Relaxed crystal structures

GdNi4Cd (F-43m), relaxed in r2SCAN:
{"group": "F-43m", "cell": {"a": 6.995}, "sites": [["Gd", "4a", 0, 0, 0], ["Ni", "16e", 0.6237, 0.6237, 0.6237], ["Cd", "4c", 0.25, 0.25, 0.25]]}

GdNi4In (F-43m), relaxed in r2SCAN:
{"group": "F-43m", "cell": {"a": 7.011}, "sites": [["Gd", "4a", 0, 0, 0], ["Ni", "16e", 0.6237, 0.6237, 0.6237], ["In", "4c", 0.25, 0.25, 0.25]]}

LuNi4Bi (F-43m), relaxed in r2SCAN:
{"group": "F-43m", "cell": {"a": 7.053}, "sites": [["Lu", "4a", 0, 0, 0], ["Ni", "16e", 0.6256, 0.6256, 0.6256], ["Bi", "4c", 0.25, 0.25, 0.25]]}

LuNi4Sb (F-43m), relaxed in r2SCAN:
{"group": "F-43m", "cell": {"a": 6.96}, "sites": [["Lu", "4a", 0, 0, 0], ["Ni", "16e", 0.625, 0.625, 0.625], ["Sb", "4c", 0.25, 0.25, 0.25]]}

Ni4CdBi (F-43m), relaxed in r2SCAN:
{"group": "F-43m", "cell": {"a": 6.993}, "sites": [["Cd", "4a", 0, 0, 0], ["Ni", "16e", 0.6256, 0.6256, 0.6256], ["Bi", "4c", 0.25, 0.25, 0.25]]}

GdLuNi4 (F-43m), relaxed in r2SCAN:
{"group": "F-43m", "cell": {"a": 7.074}, "sites": [["Gd", "4a", 0, 0, 0], ["Ni", "16e", 0.6244, 0.6244, 0.6244], ["Lu", "4c", 0.25, 0.25, 0.25]]}

LuNi4Pb (F-43m), relaxed in r2SCAN:
{"group": "F-43m", "cell": {"a": 6.999}, "sites": [["Lu", "4a", 0, 0, 0], ["Ni", "16e", 0.6251, 0.6251, 0.6251], ["Pb", "4c", 0.25, 0.25, 0.25]]}

LuNi4Cd (F-43m), relaxed in r2SCAN:
{"group": "F-43m", "cell": {"a": 6.902}, "sites": [["Lu", "4a", 0, 0, 0], ["Ni", "16e", 0.6241, 0.6241, 0.6241], ["Cd", "4c", 0.25, 0.25, 0.25]]}

GdNi4Sn (F-43m), relaxed in r2SCAN:
{"group": "F-43m", "cell": {"a": 7.019}, "sites": [["Gd", "4a", 0, 0, 0], ["Ni", "16e", 0.6242, 0.6242, 0.6242], ["Sn", "4c", 0.25, 0.25, 0.25]]}
